Relaxed structures from a DFT study of one N2 molecule in amorphous Ta2O5

They can include metastable forms, forms that only their symmetry keeps from distorting, and reference structures, such as a clean host or a free molecule. Many lattices were held, and may come from another functional. Learned potentials proposed many of the starting structures, and made any amorphous part.

A cell of the film with one added N2 (2 N, 75 O and 30 Ta atoms), relaxed in r2SCAN+rVV10:
107
Lattice="11.6248 -0.4066 0.183 -0.3969 11.5827 -0.0749 0.1841 -0.0758 10.8159" pbc="T T T"
O 0.316 11.281 0.107
O 4.263 -0.146 0.355
O 11.083 4.92 0.445
O 0.47 7.731 0.363
Ta 4.901 7.592 0.502
O 7.255 4.02 0.587
O 4.305 4.065 0.878
O 9.677 9.345 0.93
O 5.778 6.03 1.051
O 3.049 7.346 1.09
Ta 10.707 -0.341 1.225
O 1.545 3.793 1.197
Ta 10.246 7.665 1.292
O 3.273 1.931 1.411
O 9.385 3.573 1.466
O 11.165 1.517 1.584
O 2.209 9.938 1.671
Ta 11.359 3.361 1.79
O 9.013 6.391 2.077
Ta 1.628 8.189 2.081
O 5.209 8.481 2.133
Ta 3.496 0.045 2.174
O 5.954 2.517 2.327
Ta 7.652 3.257 2.384
O 7.228 10.793 2.426
Ta 4.207 3.252 2.743
O 1.405 6.317 2.85
O 11.337 8.055 2.765
O 9.9 10.969 2.984
O 4.482 10.812 3.061
O 2.029 0.402 3.347
O 8.486 1.821 3.31
Ta 6.012 9.652 3.376
O 7.671 4.659 3.528
O 7.588 8.314 3.466
O 11.477 3.743 3.564
O 4.182 1.571 3.737
O 4.888 4.642 3.815
Ta 8.723 0.058 3.889
O 2.519 3.474 3.862
Ta 8.074 6.58 3.906
O 1.864 8.757 3.99
Ta 1.478 5.112 4.225
O 6.952 10.813 4.9
Ta 2.67 1.329 4.995
O 2.991 5.954 5.005
O 6.569 6.399 5.086
O 9.485 6.567 5.071
O 5.479 8.91 5.099
O 9.762 0.444 5.4
O 0.906 1.926 5.375
Ta 4.84 5.717 5.509
O 0.242 5.609 5.57
Ta 1.251 9.521 5.558
O 2.235 11.186 5.678
O 11.263 10.312 6.064
O 8.585 9.218 6.269
O 3.903 1.99 6.397
O 11.399 7.912 6.398
Ta 6.671 9.504 6.527
Ta 11.136 0.779 6.66
O 7.021 2.362 6.728
O 5.032 4.332 6.657
Ta 10.466 6.035 6.744
O 2.405 8.746 6.773
N 1.946 3.995 6.912
O 9.11 4.732 6.981
O 4.46 6.968 6.985
O 10.147 2.289 7.212
Ta 10.139 9.236 7.405
O 7.094 11.035 7.521
Ta 5.309 2.581 7.599
O 4.917 9.752 7.62
N 1.271 3.607 7.706
O 0.91 0.885 7.834
Ta 8.477 3.079 7.832
O 6.87 7.986 7.812
O 10.105 -0.38 7.944
O 9.527 7.347 7.862
Ta 3.694 8.236 8.07
O 11.549 5.66 8.413
O 0.047 9.921 8.501
O 5.251 0.949 8.598
O 6.73 3.704 8.751
O 2.791 10.52 8.815
O 8.357 1.573 9.042
O 2.289 7.366 9.056
O 8.894 9.358 9.124
Ta 1.155 11.342 9.107
Ta 8.532 -0.266 9.212
O 4.41 3.428 9.29
Ta 7.974 7.629 9.281
O 9.481 3.861 9.415
Ta 4.744 10.857 9.451
O 4.916 6.214 9.631
Ta 0.981 6.207 9.746
O 2.289 1.595 9.833
O 2.085 4.725 9.829
O 7.623 5.748 9.798
O 4.456 8.821 9.87
O 6.535 10.81 10.067
Ta 5.818 4.723 10.264
O 9.733 6.792 10.396
Ta 2.965 3.087 10.637
O 6.893 8.169 10.668
O 9.608 0.074 10.836
Ta 9.162 4.901 10.839

A cell of the film with one added N2 (2 N, 75 O and 30 Ta atoms), relaxed in r2SCAN+rVV10:
107
Lattice="11.6248 -0.4066 0.183 -0.3969 11.5827 -0.0749 0.1841 -0.0758 10.8159" pbc="T T T"
O 0.318 11.348 0.081
O 3.876 11.429 0.311
O 11.049 4.948 0.427
O 0.5 7.697 0.356
Ta 4.913 7.604 0.504
O 7.231 4.034 0.591
O 4.284 4.072 0.877
O 9.758 9.297 0.89
O 1.488 3.743 1.095
O 5.769 6.038 1.064
O 3.055 7.361 1.07
Ta 10.714 -0.381 1.251
Ta 10.283 7.608 1.28
O 3.269 1.932 1.419
O 9.362 3.516 1.394
Ta 11.314 3.289 1.734
O 2.17 9.953 1.672
O 11.139 1.427 1.828
O 8.993 6.372 2.054
Ta 1.643 8.18 2.083
O 5.189 8.496 2.141
Ta 3.467 0.049 2.198
O 5.944 2.524 2.332
Ta 7.653 3.237 2.374
O 7.176 10.812 2.423
Ta 4.203 3.266 2.745
O 11.349 7.975 2.779
O 1.53 6.34 2.924
O 9.838 10.816 2.983
O 4.438 10.809 3.098
O 8.484 1.798 3.291
O 2.006 0.438 3.369
Ta 5.991 9.662 3.385
O 11.443 3.83 3.464
O 7.681 4.638 3.519
O 7.564 8.311 3.456
O 4.177 1.595 3.761
O 2.476 3.449 3.814
O 4.829 4.669 3.826
Ta 8.727 0.031 3.88
Ta 8.051 6.575 3.891
O 1.885 8.792 3.983
Ta 1.44 5.065 4.232
O 6.97 10.819 4.91
Ta 2.659 1.379 5.014
O 6.544 6.385 5.058
O 9.471 6.572 5.056
O 5.486 8.926 5.118
O 2.912 5.774 5.205
O 9.837 0.457 5.339
O 0.934 2.06 5.46
Ta 1.255 9.547 5.545
O 0.2 5.504 5.596
Ta 4.812 5.719 5.553
O 2.224 11.225 5.68
O 11.262 10.324 6.056
O 8.598 9.238 6.273
O 3.872 2.054 6.415
O 11.405 7.913 6.373
Ta 6.676 9.516 6.544
Ta 11.15 0.795 6.648
O 6.994 2.347 6.725
O 5.079 4.357 6.693
Ta 10.455 6.032 6.721
O 2.409 8.774 6.757
O 9.084 4.742 6.951
O 4.465 7.022 6.982
O 10.089 2.276 7.161
Ta 10.15 9.239 7.397
O 7.127 11.054 7.529
Ta 5.297 2.579 7.617
O 4.949 9.777 7.635
O 0.962 0.835 7.801
Ta 8.445 3.097 7.805
O 6.89 7.996 7.811
O 9.536 7.352 7.856
O 10.138 -0.355 7.954
Ta 3.68 8.282 8.078
O 11.548 5.652 8.399
O 0.064 9.896 8.499
O 5.241 0.944 8.603
O 6.726 3.703 8.749
N 0.203 3.046 8.849
O 2.817 10.447 8.82
O 8.395 1.598 9.049
O 2.295 7.368 9.044
O 8.907 9.377 9.117
Ta 1.187 11.307 9.087
Ta 8.556 -0.24 9.214
O 4.433 3.439 9.295
Ta 7.989 7.648 9.289
O 9.408 3.931 9.372
Ta 4.762 10.862 9.484
O 4.906 6.226 9.641
O 2.093 4.678 9.725
Ta 1.004 6.172 9.71
O 2.422 1.531 9.789
O 7.588 5.773 9.8
O 4.479 8.832 9.873
N 11.407 2.442 10.042
O 6.556 10.838 10.076
Ta 5.813 4.738 10.264
O 9.706 6.804 10.378
Ta 2.989 3.057 10.617
O 6.903 8.187 10.677
Ta 9.131 4.924 10.837
O 9.628 0.076 10.867

A cell of the film with one added N2 (2 N, 75 O and 30 Ta atoms), relaxed in r2SCAN+rVV10:
107
Lattice="11.6248 -0.4066 0.183 -0.3969 11.5827 -0.0749 0.1841 -0.0758 10.8159" pbc="T T T"
O 0.328 11.26 0.108
N 6.285 1.525 0.186
O 0.504 7.664 0.35
O 3.812 11.378 0.26
O 11.099 4.907 0.425
Ta 4.894 7.615 0.494
O 7.27 4.141 0.714
O 4.335 4.021 0.829
N 7.146 1.528 0.887
O 9.737 9.326 0.93
O 5.745 6.054 1.057
O 3.059 7.316 1.098
Ta 10.701 -0.348 1.196
O 1.625 3.861 1.177
Ta 10.29 7.635 1.27
O 3.301 1.935 1.403
O 11.214 1.521 1.477
O 9.427 3.596 1.505
Ta 11.413 3.353 1.741
O 2.187 9.914 1.686
O 9.01 6.419 2.076
Ta 1.648 8.157 2.097
O 5.213 8.568 2.079
Ta 3.448 0.056 2.172
O 7.231 10.896 2.418
Ta 7.719 3.315 2.495
O 5.944 2.817 2.687
Ta 4.12 3.316 2.737
O 11.359 7.973 2.775
O 1.524 6.323 2.998
O 4.478 10.874 3.027
O 9.913 11.014 2.958
Ta 6.022 9.723 3.34
O 1.997 0.407 3.363
O 8.513 1.876 3.439
O 7.586 8.391 3.42
O 11.496 3.705 3.519
O 7.8 4.704 3.646
O 4.144 1.604 3.72
O 4.637 4.88 3.71
Ta 8.756 0.089 3.922
O 2.472 3.406 3.906
Ta 8.057 6.656 3.9
O 1.89 8.781 3.995
Ta 1.438 5.046 4.305
O 6.982 10.823 4.889
Ta 2.671 1.372 5.003
O 6.503 6.468 4.998
O 9.456 6.625 5.085
O 5.455 8.978 5.051
O 9.822 0.461 5.41
O 2.844 5.708 5.375
O 0.941 2.019 5.475
Ta 4.796 5.709 5.496
O 0.13 5.459 5.6
Ta 1.263 9.545 5.552
O 2.242 11.215 5.693
O 11.288 10.329 6.068
O 8.586 9.199 6.239
O 3.878 2.058 6.4
O 11.403 7.908 6.365
Ta 6.656 9.484 6.498
O 5.179 4.325 6.583
Ta 11.163 0.826 6.703
O 7.036 2.347 6.749
Ta 10.415 6.02 6.719
O 2.387 8.727 6.772
O 4.497 6.999 6.944
O 9.055 4.741 7.005
O 10.176 2.325 7.247
Ta 10.143 9.223 7.361
O 7.098 11.023 7.457
Ta 5.312 2.575 7.598
O 4.921 9.723 7.604
O 6.884 7.969 7.783
O 10.104 -0.402 7.912
O 0.873 0.921 7.918
Ta 8.474 3.065 7.859
O 9.532 7.343 7.857
Ta 3.677 8.214 8.052
O 11.517 5.662 8.392
O 5.213 0.908 8.525
O 0.04 9.908 8.49
O 6.741 3.631 8.821
O 2.772 10.457 8.772
O 8.39 1.51 9
O 2.325 7.25 9.033
O 8.911 9.331 9.103
Ta 1.149 11.304 9.112
Ta 8.535 -0.334 9.153
O 4.406 3.447 9.238
Ta 7.974 7.606 9.257
Ta 4.695 10.829 9.42
O 9.452 3.829 9.46
O 1.951 4.526 9.627
O 4.927 6.204 9.613
Ta 0.978 6.117 9.682
O 2.367 1.527 9.839
O 7.624 5.731 9.784
O 4.421 8.796 9.849
O 6.508 10.701 9.954
Ta 5.832 4.74 10.279
O 9.729 6.777 10.391
Ta 2.975 3.077 10.562
O 6.895 8.154 10.641
O 9.584 0.017 10.809
Ta 9.162 4.905 10.87

A cell of the film with one added N2 (2 N, 75 O and 30 Ta atoms), relaxed in r2SCAN+rVV10:
107
Lattice="11.6248 -0.4066 0.183 -0.3969 11.5827 -0.0749 0.1841 -0.0758 10.8159" pbc="T T T"
O 0.342 11.263 0.093
O 4.274 -0.15 0.414
O 11.109 4.993 0.436
O 0.512 7.74 0.355
Ta 4.885 7.604 0.504
O 7.272 4.054 0.565
O 4.251 4.103 0.853
O 9.761 9.339 0.968
O 5.781 6.048 1.069
O 3.036 7.301 1.081
Ta 10.745 -0.323 1.214
O 1.567 3.929 1.167
Ta 10.308 7.648 1.293
O 3.206 1.944 1.408
O 9.419 3.659 1.425
O 11.253 1.543 1.488
Ta 11.366 3.388 1.738
O 2.221 9.925 1.714
O 9.021 6.352 2.018
Ta 1.653 8.168 2.098
O 5.131 8.49 2.137
Ta 3.487 0.055 2.228
O 5.913 2.562 2.234
Ta 7.669 3.198 2.272
O 7.191 10.764 2.422
Ta 4.156 3.28 2.691
O 8.677 1.694 2.835
O 11.362 7.96 2.808
O 1.515 6.332 2.984
O 9.922 10.966 2.977
O 4.488 10.822 3.116
O 2.01 0.4 3.398
O 7.515 8.201 3.381
Ta 6.007 9.604 3.39
O 11.453 3.741 3.519
O 7.723 4.536 3.511
O 4.142 1.586 3.703
Ta 8.735 0.061 3.826
O 2.476 3.416 3.849
O 4.792 4.681 3.784
Ta 8.039 6.489 3.855
O 1.879 8.798 4.014
Ta 1.429 5.041 4.273
N 6.939 1.387 4.573
N 6.212 2.192 4.81
O 7.111 10.592 4.87
Ta 2.661 1.396 5.024
O 6.549 6.324 5.037
O 9.45 6.539 5.032
O 5.45 8.89 5.122
O 9.742 0.614 5.326
O 2.9 5.702 5.268
O 0.927 2.048 5.466
Ta 4.814 5.672 5.542
O 0.173 5.492 5.613
Ta 1.243 9.567 5.561
O 2.202 11.248 5.726
O 11.235 10.355 6.035
O 8.585 9.166 6.294
O 3.897 2.037 6.428
O 11.38 7.93 6.352
Ta 6.667 9.48 6.538
Ta 11.117 0.823 6.653
O 5.135 4.319 6.679
Ta 10.419 6.043 6.71
O 2.384 8.767 6.787
O 7.053 2.317 6.975
O 9.074 4.746 7.008
O 4.471 6.987 6.961
O 10.152 2.311 7.287
Ta 10.134 9.243 7.382
O 7.091 11.048 7.491
O 4.926 9.747 7.645
Ta 5.292 2.588 7.703
O 6.871 7.972 7.822
O 10.069 -0.369 7.89
O 0.848 0.934 7.866
O 9.526 7.348 7.864
Ta 8.521 3.112 7.958
Ta 3.684 8.243 8.054
O 11.533 5.707 8.384
O 0.055 9.932 8.465
O 5.206 0.944 8.651
O 6.713 3.726 8.844
O 2.787 10.533 8.815
O 2.329 7.307 9.051
O 8.907 9.377 9.124
Ta 1.144 11.353 9.088
Ta 8.525 -0.259 9.192
O 8.395 1.588 9.161
O 4.382 3.459 9.3
Ta 7.981 7.663 9.297
O 9.529 3.921 9.462
Ta 4.716 10.842 9.502
O 1.947 4.571 9.617
O 4.908 6.236 9.631
Ta 0.982 6.161 9.683
O 2.294 1.581 9.821
O 7.621 5.789 9.814
O 4.417 8.828 9.887
O 6.53 10.807 10.043
Ta 5.8 4.756 10.29
O 9.736 6.857 10.382
Ta 2.912 3.103 10.598
O 6.873 8.191 10.675
O 9.647 0.015 10.811
Ta 9.161 4.999 10.866

A cell of the film with one added N2 (2 N, 75 O and 30 Ta atoms), relaxed in r2SCAN+rVV10:
107
Lattice="11.3872 -0.148 0.0195 -0.149 11.5945 -0.032 0.0188 -0.0316 11.5878" pbc="T T T"
O 10.602 3.266 0.031
O 8.214 4.236 0.042
O 1.099 0.966 0.13
Ta 2.945 8.604 0.138
O 10.391 6.224 0.219
O 7.459 10.567 0.407
Ta 6.437 5.021 0.53
O 4.805 8.768 0.507
O 2.485 10.376 0.52
O 1.051 8.041 0.727
Ta 9.78 4.781 1.115
O 9.671 8.693 1.117
O 1.599 3.382 1.292
O 8.692 2.271 1.597
O 5.431 6.172 1.614
O 3.657 1.027 1.727
O 6.312 3.505 1.677
Ta 8.296 9.754 1.834
O 7.022 8.365 2.019
O 3.129 8.005 2.174
Ta 5.154 7.973 2.307
O 9.782 11.061 2.392
O 10.91 4.213 2.529
O 8.566 5.44 2.48
Ta 1.184 7.788 2.773
O 0.704 9.703 2.75
O 1.809 5.9 2.924
O 6.567 0.776 2.984
Ta 7.283 2.437 2.963
Ta 1.371 4.124 2.963
O 10.799 6.947 3.051
O 5.001 9.766 3.201
O 1.336 0.793 3.255
O 3.147 3.269 3.348
Ta 3.075 1.451 3.548
O 7.728 10.318 3.631
Ta 11.195 10.973 3.554
O 5.423 7.294 4.134
O 8.729 2.274 4.23
Ta 9.373 6.199 4.201
O 6.195 3.297 4.345
Ta 6.041 10.832 4.269
O 4.546 0.504 4.402
O 0.672 3.159 4.512
O 8.298 7.762 4.552
O 1.547 8.091 4.617
O 9.878 4.532 5.039
O 7.544 5.558 5.06
O 11.046 9.799 5.113
O 10.636 0.577 5.218
Ta 10.313 2.674 5.188
N 3.772 4.874 5.377
O 2.827 1.701 5.513
N 2.715 5.167 5.55
Ta 6.679 7.346 5.544
O 10.533 6.928 5.622
O 6.21 9.313 5.599
Ta 6.256 4.275 5.966
O 6.049 0.04 6.191
Ta 0.465 8.251 6.195
Ta 4.457 1.254 6.358
O 5.696 5.984 6.596
Ta 10.143 10.733 6.664
O 8.325 10.662 6.815
O 5.101 2.946 6.857
O 10.131 2.705 7.025
O 7.688 3.676 6.966
O 1.796 9.672 7.117
O 1.346 6.981 7.253
O 7.248 8.073 7.419
O 10.537 9.02 7.356
Ta 6.557 10.006 7.522
O 3.734 0.408 7.799
O 4.702 9.671 7.82
Ta 9.185 4.083 8.108
O 11.013 -0.055 8.21
O 10.923 4.912 8.284
Ta 2.955 10.215 8.408
O 3.003 5.431 8.482
O 8.277 5.751 8.6
O 6.747 0.049 8.678
Ta 1.083 5.94 8.828
O 5.513 6.969 9.158
Ta 7.517 7.334 9.402
O 0.467 2.134 9.534
O 8.867 2.969 9.492
O 6.886 9.384 9.508
O 1.99 11.412 9.666
Ta 4.258 5.819 9.798
O 0.502 7.381 9.798
O 2.926 8.927 9.813
Ta 0.205 0.247 10.031
O 9.196 7.995 10.006
O 1.41 4.751 10.352
Ta 6.415 11.168 10.445
O 11.18 9.86 10.611
O 5.276 4.482 10.736
O 4.585 11.411 10.689
O 3.04 2.322 10.772
O 9.887 0.611 10.882
O 7.19 1.302 10.99
Ta 1.246 3.019 11.007
O 7.173 6.535 11.091
O 3.299 6.655 11.094
Ta 10.725 8.105 11.156
Ta 8.889 2.135 11.288
Ta 3.08 0.551 11.576

A cell of the film with one added N2 (2 N, 75 O and 30 Ta atoms), relaxed in r2SCAN+rVV10:
107
Lattice="11.3872 -0.148 0.0195 -0.149 11.5945 -0.032 0.0188 -0.0316 11.5878" pbc="T T T"
O 10.63 3.269 0.044
O 8.225 4.227 0.025
O 1.114 0.989 0.141
O 10.379 6.234 0.204
Ta 2.935 8.626 0.164
O 7.475 10.559 0.393
Ta 6.449 5.005 0.515
O 4.804 8.797 0.505
O 2.478 10.399 0.548
O 1.048 8.044 0.746
Ta 9.788 4.791 1.115
O 9.672 8.697 1.127
O 1.699 3.417 1.302
O 8.731 2.314 1.625
O 6.301 3.469 1.629
O 5.447 6.172 1.59
O 3.666 1.059 1.732
Ta 8.301 9.764 1.835
O 7.025 8.375 2.003
O 3.133 8.029 2.187
Ta 5.166 7.973 2.28
O 9.772 11.077 2.392
O 10.983 4.283 2.476
O 8.566 5.417 2.49
Ta 1.199 7.784 2.794
O 0.661 9.68 2.763
Ta 7.28 2.434 2.936
O 6.604 0.758 2.951
Ta 1.414 4.133 2.972
O 1.843 5.915 2.989
O 10.803 6.951 3.054
O 1.338 0.732 3.193
O 5.004 9.776 3.197
O 3.151 3.256 3.491
Ta 3.057 1.427 3.553
O 7.735 10.304 3.644
Ta 11.182 10.968 3.561
O 5.438 7.291 4.093
Ta 9.389 6.211 4.199
O 8.671 2.255 4.271
O 6.219 3.384 4.279
Ta 6.049 10.828 4.261
O 4.603 0.577 4.365
O 0.601 3.021 4.366
O 8.245 7.737 4.503
O 1.539 8.11 4.638
O 9.932 4.514 4.956
O 11.042 9.8 5.137
O 10.609 0.561 5.229
Ta 10.283 2.65 5.165
O 7.623 5.554 5.19
O 2.719 1.448 5.519
Ta 6.649 7.315 5.53
O 10.505 6.943 5.632
O 6.202 9.294 5.592
N 2.277 4.616 5.823
Ta 6.296 4.236 5.952
O 6.005 0.004 6.198
Ta 0.455 8.259 6.21
Ta 4.406 1.202 6.344
O 5.534 5.894 6.427
O 4.993 2.947 6.697
N 1.995 4.013 6.714
Ta 10.13 10.73 6.681
O 8.309 10.642 6.814
O 10.166 2.759 7.013
O 7.655 3.597 7.041
O 1.79 9.659 7.143
O 1.305 6.951 7.242
O 7.208 8.026 7.404
O 10.532 9.022 7.381
Ta 6.543 9.981 7.514
O 4.691 9.643 7.828
O 3.761 0.397 7.851
Ta 9.185 4.064 8.132
O 10.987 -0.044 8.229
O 10.883 4.946 8.358
Ta 2.957 10.205 8.427
O 3.02 5.561 8.542
O 8.247 5.73 8.597
O 6.733 0.036 8.669
Ta 1.075 5.959 8.855
O 5.524 7.005 9.171
Ta 7.529 7.324 9.399
O 0.487 2.141 9.542
O 8.91 2.929 9.507
O 6.906 9.379 9.493
O 1.993 11.408 9.684
O 0.531 7.411 9.815
O 2.93 8.923 9.837
Ta 4.269 5.878 9.855
Ta 0.218 0.257 10.04
O 9.21 7.993 9.999
O 1.433 4.751 10.354
Ta 6.424 11.162 10.437
O 11.183 9.87 10.624
O 5.283 4.486 10.722
O 4.597 11.411 10.705
O 3.055 2.323 10.767
O 9.914 0.612 10.922
O 7.22 1.289 10.996
Ta 1.262 3.024 11.021
O 7.188 6.53 11.088
O 3.317 6.67 11.184
Ta 10.724 8.117 11.168
Ta 8.909 2.132 11.307
Ta 3.095 0.563 11.583

A cell of the film with one added N2 (2 N, 75 O and 30 Ta atoms), relaxed in r2SCAN+rVV10:
107
Lattice="11.3872 -0.148 0.0195 -0.149 11.5945 -0.032 0.0188 -0.0316 11.5878" pbc="T T T"
O 10.641 3.203 0.021
O 1.123 0.904 0.121
Ta 2.933 8.542 0.147
O 10.408 6.139 0.232
O 7.473 10.475 0.363
Ta 6.442 4.944 0.462
O 4.8 8.72 0.487
O 2.478 10.32 0.518
O 1.043 7.974 0.729
Ta 9.792 4.693 1.129
O 9.675 8.62 1.07
O 1.716 3.4 1.29
O 8.767 2.314 1.588
O 6.311 3.4 1.567
O 5.454 6.099 1.567
O 3.686 0.969 1.669
Ta 8.31 9.68 1.798
O 7.027 8.296 1.978
O 3.127 7.948 2.174
Ta 5.168 7.899 2.258
O 9.778 11.003 2.362
O 10.961 4.117 2.517
O 8.576 5.327 2.501
O 0.691 9.653 2.744
Ta 1.185 7.738 2.777
O 6.702 0.706 2.914
Ta 7.313 2.408 2.901
Ta 1.408 4.073 2.996
O 1.823 5.849 3.046
O 10.8 6.881 3.031
O 1.284 0.792 3.091
O 5.021 9.732 3.152
Ta 3.068 1.345 3.47
O 3.143 3.171 3.518
Ta 11.199 10.954 3.517
O 7.75 10.219 3.609
O 5.398 7.242 4.078
O 8.727 2.272 4.215
O 6.24 3.363 4.217
Ta 9.363 6.17 4.194
Ta 6.071 10.783 4.208
O 4.685 0.601 4.272
O 8.197 7.679 4.457
O 0.694 3.123 4.553
O 1.531 8.08 4.612
O 9.916 4.516 5.022
O 11.077 9.803 5.113
O 10.629 0.56 5.185
Ta 10.31 2.655 5.169
O 7.593 5.507 5.188
O 2.674 1.11 5.405
Ta 6.619 7.261 5.513
O 10.455 6.979 5.588
O 6.207 9.25 5.556
Ta 6.239 4.179 5.909
O 5.984 -0.062 6.161
Ta 0.448 8.232 6.181
Ta 4.371 1.091 6.272
O 5.497 5.843 6.404
O 4.896 2.872 6.553
Ta 10.143 10.723 6.643
O 8.318 10.613 6.76
O 10.093 2.695 7.007
O 7.561 3.514 7.022
O 1.23 6.821 7.138
O 1.82 9.546 7.138
N 2.071 2.737 7.425
N 1.587 3.735 7.365
O 7.2 7.975 7.372
O 10.542 9.017 7.35
Ta 6.562 9.932 7.474
O 3.782 0.301 7.814
O 4.721 9.568 7.816
Ta 9.094 4.008 8.111
O 11 -0.076 8.204
O 10.748 4.926 8.391
Ta 2.984 10.12 8.412
O 3.024 5.578 8.468
O 6.755 -0.015 8.638
O 8.13 5.654 8.562
Ta 1.04 5.848 8.757
O 5.495 7.003 9.176
Ta 7.504 7.274 9.38
O 8.854 2.861 9.487
O 6.943 9.331 9.459
O 0.463 2.061 9.561
O 1.994 11.331 9.651
Ta 4.243 5.848 9.817
O 0.554 7.288 9.774
O 2.945 8.841 9.822
Ta 0.214 0.174 10.029
O 9.23 7.865 9.952
O 1.459 4.626 10.238
Ta 6.44 11.102 10.403
O 11.183 9.771 10.578
O 4.603 11.32 10.645
O 3.055 2.242 10.738
O 5.281 4.448 10.655
O 9.905 0.532 10.909
O 7.224 1.22 11.001
Ta 1.269 2.953 11.028
O 7.177 6.493 11.073
Ta 10.737 8.007 11.121
O 3.295 6.585 11.182
Ta 8.919 2.07 11.275
Ta 3.101 0.471 11.522
O 8.258 4.168 11.585

A cell of the film with one added N2 (2 N, 75 O and 30 Ta atoms), relaxed in r2SCAN+rVV10:
107
Lattice="11.3872 -0.148 0.0195 -0.149 11.5945 -0.032 0.0188 -0.0316 11.5878" pbc="T T T"
Ta 3.045 0.594 0.022
O 10.603 3.303 0.045
O 8.19 4.305 0.028
O 1.083 0.986 0.175
Ta 2.899 8.62 0.187
O 10.337 6.236 0.296
O 7.482 10.573 0.401
Ta 6.406 5.045 0.509
O 4.774 8.813 0.504
O 2.441 10.392 0.558
O 1.019 8.032 0.765
Ta 9.754 4.762 1.177
O 9.675 8.72 1.153
O 1.639 3.413 1.35
O 8.742 2.451 1.616
O 6.273 3.519 1.635
O 5.437 6.225 1.609
O 3.633 1.023 1.767
Ta 8.312 9.793 1.853
O 7.033 8.405 2.016
O 3.108 8.076 2.231
Ta 5.164 8.031 2.276
O 9.795 11.107 2.403
O 10.921 4.202 2.571
O 8.519 5.362 2.561
Ta 1.135 7.782 2.808
O 0.674 9.705 2.812
O 6.71 0.825 2.928
Ta 7.304 2.534 2.95
Ta 1.376 4.14 3.032
O 1.814 5.916 2.994
O 10.75 6.933 3.083
O 5.112 9.905 3.121
O 1.255 0.893 3.208
O 3.125 3.266 3.515
Ta 3.055 1.442 3.583
Ta 11.195 11.025 3.581
O 7.782 10.35 3.674
O 5.362 7.398 4.107
O 8.723 2.342 4.245
Ta 9.316 6.224 4.241
Ta 6.105 10.937 4.248
O 6.223 3.447 4.3
O 4.734 0.819 4.364
O 8.182 7.771 4.476
N 2.801 10.464 4.475
O 0.679 3.237 4.621
O 1.388 8.021 4.674
O 9.859 4.573 5.093
N 3.263 9.663 5.095
O 10.602 0.622 5.235
Ta 10.3 2.716 5.221
O 7.557 5.62 5.225
O 11.07 9.869 5.188
O 2.707 1.423 5.538
Ta 6.594 7.388 5.53
O 6.206 9.378 5.579
O 10.379 7.005 5.684
Ta 6.218 4.306 5.968
O 5.971 0.041 6.227
Ta 0.356 8.27 6.267
Ta 4.395 1.263 6.371
O 5.458 5.975 6.409
O 4.922 3.026 6.727
Ta 10.104 10.793 6.702
O 8.279 10.723 6.831
O 10.048 2.717 7.051
O 7.567 3.663 7.069
O 1.228 6.928 7.247
O 1.705 9.636 7.244
O 7.162 8.08 7.4
O 10.433 9.069 7.403
Ta 6.506 10.036 7.514
O 4.663 9.669 7.841
O 3.731 0.41 7.851
Ta 9.118 4.1 8.13
O 10.977 -0.017 8.257
O 10.867 4.887 8.355
O 2.953 5.463 8.486
Ta 2.924 10.224 8.461
O 8.233 5.784 8.595
O 6.704 0.072 8.705
Ta 1.036 5.926 8.854
O 5.479 6.96 9.116
Ta 7.473 7.367 9.398
O 8.83 2.978 9.518
O 6.861 9.398 9.507
O 0.475 2.148 9.584
O 1.971 11.431 9.714
Ta 4.213 5.845 9.798
O 0.477 7.377 9.828
O 2.903 8.947 9.865
O 9.165 7.997 10.03
Ta 0.188 0.264 10.079
O 1.419 4.76 10.387
Ta 6.401 11.177 10.467
O 11.153 9.866 10.639
O 5.243 4.505 10.719
O 4.574 11.42 10.736
O 3.034 2.332 10.821
O 9.876 0.649 10.933
O 7.19 1.309 11.048
Ta 1.239 3.038 11.066
O 7.11 6.585 11.077
O 3.294 6.686 11.122
Ta 10.688 8.101 11.174
Ta 8.872 2.175 11.299
